Relaxed crystal structures

K4MgBr6 (R-3c), relaxed in r2SCAN+rVV10:
{"group": "R-3c", "cell": {"a": 12.49, "c": 15.452}, "sites": [["K", "6a", 0, 0, 0.25], ["K", "18e", 0.3777, 0, 0.25], ["Mg", "6b", 0, 0, 0], ["Br", "36f", 0.0321, 0.1904, 0.3992]]}

K4MgCl6 (R-3c), relaxed in r2SCAN+rVV10:
{"group": "R-3c", "cell": {"a": 11.838, "c": 14.725}, "sites": [["K", "6a", 0, 0, 0.25], ["K", "18e", 0.3734, 0, 0.25], ["Mg", "6b", 0, 0, 0], ["Cl", "36f", 0.0294, 0.1871, 0.4009]]}

K3NaMgCl6 (R-3c), relaxed in r2SCAN+rVV10:
{"group": "R-3c", "cell": {"a": 11.903, "c": 13.733}, "sites": [["Na", "6a", 0, 0, 0.25], ["K", "18e", 0.3769, 0, 0.25], ["Mg", "6b", 0, 0, 0], ["Cl", "36f", 0.0273, 0.1813, 0.3912]]}

K4MgI6 (R-3c), relaxed in r2SCAN+rVV10:
{"group": "R-3c", "cell": {"a": 13.519, "c": 16.547}, "sites": [["K", "6a", 0, 0, 0.25], ["K", "18e", 0.3837, 0, 0.25], ["Mg", "6b", 0, 0, 0], ["I", "36f", 0.0356, 0.1938, 0.3972]]}

K4CaI6 (R-3c), relaxed in r2SCAN+rVV10:
{"group": "R-3c", "cell": {"a": 13.758, "c": 16.694}, "sites": [["K", "6a", 0, 0, 0.25], ["K", "18e", 0.3846, 0, 0.25], ["Ca", "6b", 0, 0, 0], ["I", "36f", 0.0349, 0.1989, 0.3922]]}

K4CaI6 (R-3c), relaxed in r2SCAN:
{"group": "R-3c", "cell": {"a": 13.951, "c": 16.914}, "sites": [["K", "6a", 0, 0, 0.25], ["K", "18e", 0.383, 0, 0.25], ["Ca", "6b", 0, 0, 0], ["I", "36f", 0.0345, 0.1972, 0.393]]}

CsK3MgBr6 (R-3c), relaxed in r2SCAN+rVV10:
{"group": "R-3c", "cell": {"a": 12.378, "c": 16.807}, "sites": [["Cs", "6a", 0, 0, 0.25], ["K", "18e", 0.3865, 0, 0.25], ["Mg", "6b", 0, 0, 0], ["Br", "36f", 0.0393, 0.1976, 0.409]]}

CsRb3MgBr6 (R-3c), relaxed in r2SCAN+rVV10:
{"group": "R-3c", "cell": {"a": 12.762, "c": 16.849}, "sites": [["Cs", "6a", 0, 0, 0.25], ["Rb", "18e", 0.373, 0, 0.25], ["Mg", "6b", 0, 0, 0], ["Br", "36f", 0.029, 0.1883, 0.4081]]}

CsRb3MgF6 (R-3c), relaxed in r2SCAN:
{"group": "R-3c", "cell": {"a": 10.39, "c": 13.953}, "sites": [["Cs", "6a", 0, 0, 0.25], ["Rb", "18e", 0.3699, 0, 0.25], ["Mg", "6b", 0, 0, 0], ["F", "36f", 0.022, 0.1702, 0.4169]]}

Cs4CaI6 (R-3c), relaxed in r2SCAN+rVV10:
{"group": "R-3c", "cell": {"a": 14.397, "c": 18.234}, "sites": [["Cs", "6a", 0, 0, 0.25], ["Cs", "18e", 0.3757, 0, 0.25], ["Ca", "6b", 0, 0, 0], ["I", "36f", 0.0291, 0.1915, 0.4001]]}

K3NaCaCl6 (R-3c), relaxed in r2SCAN:
{"group": "R-3c", "cell": {"a": 12.267, "c": 14.232}, "sites": [["Na", "6a", 0, 0, 0.25], ["K", "18e", 0.3776, 0, 0.25], ["Ca", "6b", 0, 0, 0], ["Cl", "36f", 0.0269, 0.1869, 0.3854]]}

K3LiCaCl6 (R-3c), relaxed in r2SCAN+rVV10:
{"group": "R-3c", "cell": {"a": 12.115, "c": 13.678}, "sites": [["Li", "6a", 0, 0, 0.25], ["K", "18e", 0.3829, 0, 0.25], ["Ca", "6b", 0, 0, 0], ["Cl", "36f", 0.0279, 0.1853, 0.3793]]}

Na4MgCl6 (R-3c), relaxed in r2SCAN:
{"group": "R-3c", "cell": {"a": 11.328, "c": 13.43}, "sites": [["Na", "6a", 0, 0, 0.25], ["Na", "18e", 0.3674, 0, 0.25], ["Mg", "6b", 0, 0, 0], ["Cl", "36f", 0.037, 0.1944, 0.3931]]}

CsRb3MgI6 (R-3c), relaxed in r2SCAN+rVV10:
{"group": "R-3c", "cell": {"a": 13.746, "c": 17.904}, "sites": [["Cs", "6a", 0, 0, 0.25], ["Rb", "18e", 0.3788, 0, 0.25], ["Mg", "6b", 0, 0, 0], ["I", "36f", 0.0334, 0.1928, 0.4054]]}
